Relaxed structures from a DFT study of self-trapped holes (a peroxide at charge +2) in amorphous In-Ga oxide (In:Ga = 2:1)

They can include metastable forms and reference structures, such as a clean host or a free molecule. Learned potentials proposed many of the starting structures, and made any amorphous part.

A periodic cell (Ga24In48O108, charge +2), relaxed in r2SCAN:
180
Lattice="13.2524 0 0 0 13.2524 0 0 0 13.2524" pbc="T T T"
O 9.872 6.749 0.056
O 5.518 7.994 0.091
O 13.145 0.893 0.151
O 6.413 11.049 0.294
O 10.489 2.239 0.557
Ga 12.267 2.673 0.636
O 12.042 4.621 0.628
Ga 0.589 5.25 0.599
Ga 10.233 4.984 0.748
Ga 3.754 7.325 0.726
O 11.718 11.36 0.695
In 4.051 0.144 0.79
O 1.742 3.865 0.922
O 9.336 9.58 0.865
O 1.006 10.068 0.924
O 3.183 11.567 1.023
O 7.469 6.585 1.272
O 8.371 12.786 1.305
Ga 12.426 12.911 1.302
O 2.741 1.614 1.478
O 4.418 5.864 1.537
In 3.694 3.779 1.611
In 0.249 8.279 1.828
O 3.425 8.782 1.782
In 9.186 7.751 1.861
In 9.907 11.309 1.903
O 7.558 2.558 1.952
O 1.013 6.346 2.004
In 9.349 1.274 2.119
Ga 1.693 11.28 2.127
In 6.681 11.615 2.341
O 5.355 0.012 2.404
O 12.869 2.432 2.369
Ga 5.997 6.503 2.363
O 9.724 5.34 2.459
O 11.046 13.214 2.524
O 11.434 7.85 2.588
O 0.526 12.686 2.61
In 1.386 1.512 3.121
O 4.646 3.077 3.265
O 8.267 10.696 3.259
O 5.78 8.04 3.355
Ga 4.273 9.241 3.385
In 6.222 1.661 3.484
In 8.261 4.298 3.568
O 2.644 10.88 3.595
O 10.055 2.688 3.735
O 6.366 5.253 3.673
O 0.248 9.435 3.658
O 5.299 10.739 3.659
O 10.933 10.784 3.785
Ga 11.893 2.93 3.874
In 1.152 5.182 3.896
O 8.941 7.668 3.894
Ga 11.704 9.143 3.928
O 8.699 0.339 4.095
O 12.308 4.709 4.143
In 10.805 6.22 4.104
O 3.329 5.61 4.311
In 4.073 12.373 4.259
O 1.64 3.212 4.407
In 12.093 12.559 4.355
O 2.662 0.637 4.503
Ga 4.828 4.517 4.458
O 12.546 1.389 4.812
O 7.47 2.795 4.802
O 5.72 0.222 4.903
In 7.261 8.275 4.884
In 9.043 11.597 4.941
O 0.85 6.915 5.006
Ga 9.01 1.841 5.125
O 3.522 8.832 5.104
O 9.396 5.144 5.225
In 1.572 10.206 5.246
O 11.338 7.964 5.362
In 2.993 2.265 5.793
In 2.781 6.978 5.812
O 0.147 11.688 5.751
O 4.641 3.533 5.966
O 10.718 12.263 6.071
O 8.892 9.793 6.188
O 3.186 11.477 6.179
O 6.978 6.575 6.294
O 6.343 9.393 6.32
Ga 8.651 5.872 6.698
In 13.09 7.58 6.736
Ga 10.218 8.685 6.737
O 8.088 12.293 6.74
In 6.17 0.148 6.845
O 9.794 1.736 6.77
In 4.426 9.891 6.796
In 12.813 1.479 6.857
O 1.442 8.919 6.957
O 4.184 1.078 7.247
Ga 7.436 10.576 7.339
O 1.569 1.48 7.393
O 12.192 3.357 7.43
O 1.455 5.807 7.431
O 4.026 6.643 7.439
Ga 9.821 13.216 7.456
O 9.285 7.388 7.637
O 11.801 9.203 7.599
In 12.402 11.54 7.587
Ga 5.828 6.479 7.744
O 5.658 11.548 7.652
In 2.727 12.851 7.679
O 6.925 1.735 7.847
O 11.986 6.17 7.795
In 5.187 2.959 7.942
Ga 13.212 4.819 7.937
O 11.739 0.277 8.109
O 9.206 4.811 8.131
O 6.195 4.765 8.327
In 10.329 3.017 8.42
O 3.233 3.783 8.364
O 1.144 11.575 8.586
Ga 2.907 5.649 8.659
O 3.897 9.657 8.823
In 1.741 9.53 9.018
O 7.42 10.132 9.116
O 11.026 11.074 9.113
O 9.112 13.249 9.144
O 6.099 7.531 9.233
In 1.865 2.593 9.337
In 10.506 6.118 9.316
O 0.629 4.268 9.565
Ga 11.498 9.376 9.553
In 7.645 4.527 9.717
O 2.28 7.57 9.676
In 8.035 8.239 9.687
In 5.347 11.077 9.687
O 3.551 12.626 9.656
In 7.457 1.129 9.79
O 8.769 2.79 9.829
O 10.207 8.132 9.978
O 5.53 2.389 10.091
O 13.197 9.007 10.131
O 3.912 5.724 10.247
O 0.854 1.058 10.281
O 11.049 4.026 10.299
In 4.326 7.819 10.429
O 8.53 6.267 10.511
In 10.506 12.471 10.511
O 6.26 12.754 10.614
In 1.627 12.381 10.656
O 12.136 6.339 10.767
In 4.467 0.816 10.995
O 10.995 1.157 11.04
O 3.002 2.706 11.135
Ga 12.775 4.52 11.052
In 4.617 4.08 11.21
In 0.959 7.379 11.285
O 12.734 12.261 11.33
O 4.836 9.814 11.417
O 1.73 10.445 11.426
Ga 12.719 0.96 11.501
O 6.685 4.422 11.616
In 9.802 2.696 11.747
O 11.012 9.746 11.7
O 7.873 8.954 11.791
O 9.065 11.781 11.872
O 8.037 1.485 12.007
In 11.157 7.657 12.026
O 13.074 2.912 12.106
O 0.907 5.465 12.083
O 2.799 0.235 12.231
O 5.729 7.108 12.164
Ga 9.291 10.052 12.343
In 12.931 10.412 12.426
In 7.726 6.093 12.496
O 2.858 7.861 12.465
Ga 6.29 9.539 12.554
In 7.357 12.789 12.607
In 1.861 2.144 12.806
O 5.622 0.821 12.879
O 8.932 4.26 12.928
O 12.993 8.152 12.955
In 3.001 9.958 12.995
In 6.81 2.76 13.181
O 4.823 3.423 13.215

A periodic cell (Ga24In48O108, charge +2), relaxed in HSE06:
180
Lattice="13.2524 0 0 0 13.2524 0 0 0 13.2524" pbc="T T T"
O 9.887 6.764 0.069
O 5.545 7.991 0.05
O 13.136 0.897 0.16
O 6.42 11.057 0.28
O 10.484 2.222 0.554
Ga 12.256 2.668 0.64
O 12.039 4.611 0.645
Ga 0.585 5.242 0.607
Ga 3.803 7.347 0.734
O 11.71 11.385 0.714
In 4.041 0.14 0.78
Ga 10.238 4.999 0.752
O 1.769 3.878 0.896
O 9.336 9.597 0.871
O 0.982 10.057 0.978
O 3.143 11.582 1.019
O 7.471 6.59 1.26
O 8.378 12.791 1.287
Ga 12.416 12.933 1.325
O 2.743 1.621 1.454
O 4.439 5.876 1.542
In 3.711 3.795 1.575
In 9.174 7.768 1.85
In 0.228 8.262 1.844
O 3.465 8.796 1.787
O 7.541 2.53 1.925
In 9.902 11.323 1.911
O 0.971 6.329 2.03
In 9.338 1.274 2.116
Ga 1.676 11.293 2.149
In 6.677 11.628 2.321
O 5.353 0.017 2.384
O 12.875 2.431 2.372
Ga 6.018 6.494 2.376
O 9.712 5.328 2.462
O 11.038 13.222 2.541
O 11.422 7.854 2.597
O 0.518 12.703 2.619
In 1.404 1.532 3.097
O 4.648 3.098 3.23
O 8.265 10.744 3.248
O 5.79 8.028 3.369
Ga 4.293 9.234 3.398
In 6.206 1.671 3.462
In 8.265 4.308 3.592
O 5.283 10.756 3.625
O 2.626 10.893 3.612
O 10.053 2.69 3.73
O 6.365 5.244 3.687
O 0.247 9.388 3.689
O 10.938 10.789 3.781
Ga 11.89 2.927 3.87
In 1.141 5.172 3.921
O 8.919 7.675 3.872
Ga 11.697 9.147 3.935
O 8.71 0.342 4.093
O 12.296 4.708 4.136
In 10.801 6.222 4.085
In 4.066 12.376 4.249
O 3.315 5.606 4.334
O 1.635 3.204 4.414
In 12.073 12.573 4.373
O 2.676 0.653 4.466
Ga 4.807 4.508 4.454
O 12.515 1.397 4.834
O 7.474 2.785 4.771
O 5.704 0.239 4.882
In 7.26 8.252 4.894
In 9.038 11.605 4.939
Ga 9.014 1.839 5.114
O 0.851 6.868 5.063
O 3.527 8.831 5.11
O 9.396 5.171 5.223
In 1.561 10.214 5.25
O 11.325 7.96 5.358
In 2.985 2.238 5.794
In 2.781 6.983 5.825
O 0.119 11.669 5.751
O 4.628 3.504 5.952
O 10.701 12.271 6.065
O 8.894 9.797 6.18
O 3.178 11.492 6.174
O 6.996 6.583 6.318
O 6.341 9.424 6.274
Ga 8.673 5.886 6.708
In 13.067 7.591 6.736
Ga 10.215 8.695 6.734
O 8.079 12.293 6.724
In 6.164 0.138 6.814
O 9.774 1.756 6.775
In 4.436 9.92 6.771
In 12.821 1.508 6.861
O 1.425 8.912 6.943
O 4.177 1.058 7.23
Ga 7.437 10.576 7.318
O 1.567 1.468 7.401
O 12.196 3.37 7.447
O 4.042 6.598 7.424
Ga 9.826 13.235 7.443
O 1.48 5.79 7.484
O 9.305 7.393 7.636
O 11.791 9.212 7.59
O 5.662 11.557 7.641
In 12.414 11.556 7.597
In 2.736 12.839 7.697
O 6.902 1.703 7.843
O 12.009 6.184 7.822
Ga 5.838 6.458 7.755
In 5.193 2.935 7.927
Ga 13.222 4.829 7.969
O 11.748 0.284 8.076
O 9.219 4.83 8.144
O 6.201 4.741 8.336
In 10.331 3.039 8.419
O 3.249 3.727 8.373
Ga 2.956 5.582 8.635
O 1.153 11.565 8.595
O 3.892 9.693 8.77
In 1.752 9.518 8.988
O 7.406 10.109 9.084
O 11.08 11.08 9.138
O 9.121 13.243 9.131
O 6.102 7.521 9.232
In 10.507 6.138 9.324
In 1.859 2.575 9.355
Ga 11.517 9.367 9.547
O 0.618 4.232 9.583
In 7.657 4.526 9.72
O 2.327 7.634 9.742
In 8.029 8.246 9.708
In 5.354 11.066 9.665
O 3.539 12.624 9.665
In 7.462 1.117 9.772
O 8.765 2.785 9.813
O 10.204 8.148 9.98
O 5.52 2.364 10.084
O 13.215 8.967 10.088
O 3.915 5.704 10.237
O 0.859 1.049 10.307
O 11.043 4.014 10.301
In 4.346 7.803 10.434
O 8.517 6.273 10.516
In 10.506 12.477 10.504
O 6.265 12.746 10.597
In 1.621 12.371 10.672
O 12.104 6.33 10.777
In 4.474 0.795 10.989
O 10.994 1.153 11.047
O 3.001 2.708 11.136
Ga 12.764 4.519 11.06
In 4.629 4.055 11.184
In 0.974 7.406 11.301
O 12.728 12.264 11.348
O 4.853 9.797 11.374
Ga 12.714 0.952 11.516
O 1.68 10.466 11.494
O 6.696 4.4 11.608
In 9.797 2.688 11.74
O 11.026 9.732 11.723
O 7.879 8.991 11.779
O 9.076 11.782 11.859
O 8.028 1.482 11.989
In 11.173 7.658 12.036
O 13.078 2.915 12.121
O 0.869 5.5 12.093
O 2.809 0.245 12.225
O 5.751 7.114 12.159
Ga 9.304 10.059 12.348
In 7.727 6.058 12.499
O 2.862 7.872 12.508
Ga 6.287 9.558 12.53
In 12.911 10.436 12.469
In 7.367 12.785 12.591
In 1.863 2.148 12.794
O 5.618 0.798 12.868
O 8.966 4.27 12.911
O 12.999 8.167 12.961
In 2.942 9.946 13.042
In 6.792 2.72 13.169
O 4.838 3.431 13.194

A periodic cell (Ga24In48O108, charge +1, net moment 1 μB), relaxed in r2SCAN:
180
Lattice="13.2524 0 0 0 13.2524 0 0 0 13.2524" pbc="T T T"
O 9.834 6.749 0.06
O 13.152 0.912 0.156
O 6.583 10.976 0.168
O 10.481 2.232 0.547
Ga 12.255 2.673 0.637
O 11.997 4.612 0.606
Ga 0.552 5.233 0.618
O 5.002 8.783 0.629
Ga 10.188 4.99 0.742
O 11.747 11.37 0.695
In 4.087 0.172 0.79
Ga 3.704 7.439 0.824
O 1.752 3.868 0.921
O 9.409 9.583 0.85
O 1.115 10.16 0.858
O 3.359 11.518 1.033
O 7.368 6.825 1.213
O 8.403 12.786 1.281
Ga 12.457 12.91 1.303
O 4.457 5.899 1.433
O 2.755 1.612 1.477
In 3.711 3.835 1.601
O 7.554 2.544 1.947
In 9.182 7.788 1.887
In 0.691 8.326 1.899
In 9.915 11.32 1.882
In 9.347 1.26 2.107
O 0.889 6.258 2.073
Ga 1.794 11.35 2.06
O 2.899 8.381 2.224
In 6.625 11.465 2.219
O 12.874 2.46 2.37
O 9.647 5.335 2.445
Ga 5.967 6.541 2.359
O 5.396 13.204 2.391
O 11.079 13.226 2.526
O 11.325 7.78 2.613
O 0.59 12.715 2.569
In 1.396 1.515 3.112
O 4.646 3.06 3.247
O 8.244 10.69 3.221
Ga 4.126 9.168 3.426
In 6.231 1.619 3.457
O 5.618 7.957 3.472
In 8.245 4.283 3.589
O 6.355 5.236 3.618
O 5.234 10.647 3.578
O 2.619 10.876 3.587
O 10.042 2.683 3.725
O 0.239 9.414 3.667
O 10.928 10.766 3.761
Ga 11.879 2.917 3.878
In 1.112 5.155 3.923
O 8.829 7.629 3.908
Ga 11.694 9.102 3.851
O 8.71 0.335 4.087
In 10.778 6.219 4.084
O 12.271 4.69 4.185
In 4.096 12.332 4.237
O 3.317 5.573 4.305
O 1.618 3.189 4.433
Ga 4.833 4.501 4.442
In 12.066 12.548 4.357
O 2.7 0.63 4.468
O 12.528 1.38 4.814
O 7.453 2.769 4.8
O 5.708 0.211 4.901
In 7.177 8.249 4.892
In 9.016 11.588 4.91
O 0.843 6.897 5.034
Ga 9.008 1.833 5.119
O 9.39 5.137 5.236
O 3.451 8.84 5.191
In 1.548 10.214 5.256
O 11.32 7.979 5.359
O 0.142 11.712 5.743
In 3.014 2.246 5.769
In 2.777 6.934 5.818
O 4.641 3.541 5.966
O 10.697 12.248 6.054
O 8.879 9.82 6.187
O 3.184 11.493 6.165
O 6.959 6.552 6.299
O 6.321 9.412 6.32
Ga 8.657 5.895 6.704
In 13.059 7.602 6.736
Ga 10.206 8.709 6.726
O 8.079 12.315 6.722
In 6.17 0.168 6.841
O 9.801 1.749 6.762
In 4.405 9.9 6.816
In 12.824 1.485 6.855
O 1.368 8.969 6.995
O 4.189 1.096 7.247
Ga 7.434 10.592 7.321
O 1.58 1.495 7.385
O 1.46 5.812 7.448
Ga 9.828 13.221 7.435
O 12.205 3.361 7.452
O 4.022 6.651 7.457
O 9.265 7.419 7.631
O 11.778 9.216 7.615
In 12.408 11.52 7.582
O 5.651 11.567 7.642
In 2.733 12.86 7.675
O 6.922 1.756 7.842
O 11.985 6.189 7.834
Ga 5.823 6.478 7.755
In 5.18 2.975 7.952
Ga 13.21 4.839 7.957
O 11.746 0.264 8.083
O 9.21 4.841 8.145
O 6.191 4.771 8.347
In 10.324 3.048 8.41
O 3.244 3.814 8.4
O 1.148 11.599 8.577
Ga 2.895 5.684 8.7
O 3.887 9.672 8.823
O 9.133 0.021 9.127
In 1.739 9.545 9.051
O 7.43 10.157 9.098
O 11.057 11.08 9.134
O 6.116 7.56 9.217
In 1.865 2.613 9.337
In 10.507 6.138 9.368
O 0.631 4.292 9.586
Ga 11.505 9.377 9.594
O 3.559 12.663 9.648
In 7.636 4.547 9.741
O 2.288 7.57 9.699
In 8.058 8.27 9.686
In 5.388 11.091 9.678
In 7.474 1.147 9.779
O 8.771 2.816 9.827
O 10.209 8.145 9.991
O 5.544 2.418 10.103
O 13.209 9.012 10.166
O 0.855 1.078 10.271
O 11.051 4.047 10.309
O 3.923 5.746 10.276
In 4.346 7.842 10.427
O 8.522 6.281 10.511
In 10.539 12.501 10.493
In 1.635 12.403 10.639
O 6.28 12.789 10.581
O 12.122 6.362 10.834
In 4.484 0.828 10.995
O 11.017 1.187 11.023
O 3.005 2.7 11.138
Ga 12.776 4.545 11.076
In 4.607 4.088 11.221
In 0.99 7.407 11.349
O 12.77 12.274 11.347
O 4.874 9.864 11.353
O 1.797 10.458 11.362
Ga 12.735 0.977 11.507
O 6.656 4.491 11.64
In 9.808 2.713 11.745
O 11.052 9.741 11.717
O 7.936 8.942 11.779
O 9.125 11.799 11.849
O 8.049 1.495 11.992
O 13.083 2.925 12.112
O 0.907 5.474 12.111
O 5.809 7.405 12.074
In 11.21 7.682 12.144
O 2.811 0.228 12.244
Ga 9.302 10.065 12.332
In 12.978 10.41 12.448
In 7.685 6.192 12.483
O 2.804 7.908 12.527
Ga 6.255 9.32 12.575
In 7.392 12.77 12.576
In 1.874 2.15 12.818
In 3.201 10.027 12.844
O 5.653 0.812 12.866
O 8.88 4.264 12.929
O 13.063 8.175 13.044
In 6.835 2.781 13.17
O 4.822 3.383 13.214

A periodic cell (Ga24In48O108, charge +1, net moment 1 μB), relaxed in HSE06:
180
Lattice="13.2524 0 0 0 13.2524 0 0 0 13.2524" pbc="T T T"
O 9.85 6.748 0.075
O 13.143 0.914 0.171
O 6.573 11.01 0.171
O 10.481 2.237 0.55
Ga 12.256 2.665 0.64
O 12.005 4.602 0.63
Ga 0.55 5.239 0.624
O 4.961 8.861 0.616
O 11.733 11.386 0.711
In 4.081 0.181 0.778
Ga 10.204 4.983 0.755
O 1.791 3.904 0.88
Ga 3.732 7.481 0.861
O 9.382 9.595 0.873
O 1.095 10.153 0.9
O 3.32 11.548 1.003
O 7.358 6.829 1.178
O 8.429 12.8 1.261
Ga 12.455 12.916 1.324
O 2.76 1.635 1.445
O 4.48 5.925 1.431
In 3.737 3.866 1.556
O 7.541 2.519 1.921
In 9.163 7.793 1.882
In 0.74 8.323 1.922
In 9.907 11.334 1.892
In 9.347 1.264 2.106
O 0.865 6.253 2.093
Ga 1.792 11.365 2.061
In 6.609 11.476 2.216
O 2.904 8.362 2.276
O 12.893 2.467 2.373
O 9.628 5.321 2.445
Ga 5.989 6.538 2.366
O 5.392 13.214 2.372
O 11.085 13.235 2.546
O 11.273 7.776 2.63
O 0.604 12.736 2.562
In 1.422 1.535 3.082
O 4.652 3.088 3.202
O 8.234 10.745 3.218
In 6.213 1.631 3.434
Ga 4.134 9.169 3.443
O 5.626 7.96 3.468
In 8.241 4.291 3.603
O 6.352 5.236 3.629
O 5.211 10.666 3.566
O 2.601 10.89 3.596
O 10.046 2.686 3.717
O 0.236 9.362 3.693
Ga 11.684 9.103 3.844
O 10.929 10.77 3.757
Ga 11.883 2.917 3.871
In 1.102 5.152 3.944
O 8.778 7.621 3.887
O 8.736 0.337 4.089
In 10.771 6.217 4.068
O 12.262 4.693 4.174
In 4.082 12.341 4.234
O 3.305 5.573 4.334
O 2.716 0.654 4.435
O 1.615 3.186 4.436
Ga 4.812 4.494 4.433
In 12.036 12.564 4.38
O 12.497 1.39 4.836
O 7.459 2.758 4.767
O 5.7 0.221 4.874
In 7.158 8.228 4.905
In 9.005 11.597 4.914
Ga 9.018 1.836 5.107
O 0.844 6.857 5.093
O 9.391 5.148 5.226
O 3.452 8.842 5.208
In 1.537 10.225 5.257
O 11.308 7.984 5.354
O 0.111 11.696 5.74
In 2.998 2.232 5.776
In 2.777 6.94 5.834
O 4.635 3.51 5.946
O 10.677 12.252 6.056
O 8.874 9.826 6.186
O 3.173 11.508 6.165
O 6.977 6.55 6.318
O 6.312 9.427 6.296
Ga 8.68 5.902 6.699
In 13.033 7.633 6.729
Ga 10.203 8.725 6.721
O 8.063 12.311 6.712
In 6.161 0.151 6.808
O 9.779 1.771 6.769
In 4.406 9.927 6.802
In 12.831 1.52 6.854
O 1.345 8.981 6.993
O 4.182 1.073 7.223
Ga 7.429 10.589 7.307
O 1.575 1.485 7.394
O 4.043 6.61 7.446
Ga 9.833 13.244 7.426
O 12.21 3.385 7.456
O 1.501 5.779 7.485
O 9.298 7.41 7.609
O 11.764 9.241 7.613
In 12.422 11.543 7.596
O 5.647 11.571 7.637
In 2.74 12.855 7.694
O 6.901 1.716 7.835
Ga 5.841 6.45 7.762
In 5.192 2.944 7.93
O 12.02 6.215 7.856
O 11.754 0.28 8.048
Ga 13.226 4.854 7.98
O 9.229 4.857 8.151
In 10.336 3.071 8.409
O 3.258 3.739 8.392
O 6.196 4.743 8.359
O 1.158 11.598 8.588
Ga 2.952 5.592 8.658
O 3.887 9.688 8.794
In 1.733 9.551 9.046
O 9.137 0.009 9.116
O 7.407 10.144 9.079
O 6.125 7.544 9.214
O 11.128 11.101 9.175
In 10.494 6.19 9.345
In 1.854 2.596 9.358
O 0.618 4.26 9.598
Ga 11.514 9.378 9.6
In 7.66 4.541 9.734
In 8.039 8.29 9.727
In 5.398 11.09 9.668
O 3.557 12.663 9.656
In 7.477 1.135 9.761
O 8.771 2.802 9.804
O 2.311 7.642 9.753
O 10.175 8.19 9.963
O 5.538 2.398 10.089
O 3.917 5.735 10.247
O 13.21 8.983 10.159
O 0.862 1.064 10.299
O 11.049 3.99 10.317
In 4.34 7.857 10.352
O 8.516 6.287 10.505
In 10.513 12.495 10.5
O 6.284 12.786 10.572
In 1.646 12.391 10.667
O 12.036 6.335 10.83
In 4.495 0.821 10.988
O 11.02 1.143 11.068
O 3.01 2.724 11.132
Ga 12.752 4.54 11.075
In 4.633 4.082 11.188
O 4.888 9.834 11.32
In 1.029 7.447 11.384
O 1.802 10.457 11.398
O 12.808 12.256 11.386
Ga 12.741 0.946 11.533
O 6.687 4.457 11.622
In 9.815 2.696 11.733
O 7.905 8.961 11.799
O 11.053 9.704 11.756
O 9.114 11.771 11.835
O 8.051 1.489 11.972
O 5.857 7.349 11.976
O 13.095 2.925 12.128
O 0.835 5.52 12.111
O 2.828 0.259 12.231
In 11.243 7.664 12.171
Ga 9.303 10.048 12.351
In 7.74 6.122 12.489
In 12.971 10.413 12.493
O 2.79 7.905 12.589
Ga 6.233 9.345 12.599
In 7.404 12.771 12.572
In 1.88 2.174 12.798
In 3.224 10.018 12.849
O 5.653 0.806 12.856
O 8.919 4.262 12.916
O 13.075 8.183 13.055
In 6.826 2.741 13.155
O 4.849 3.412 13.185
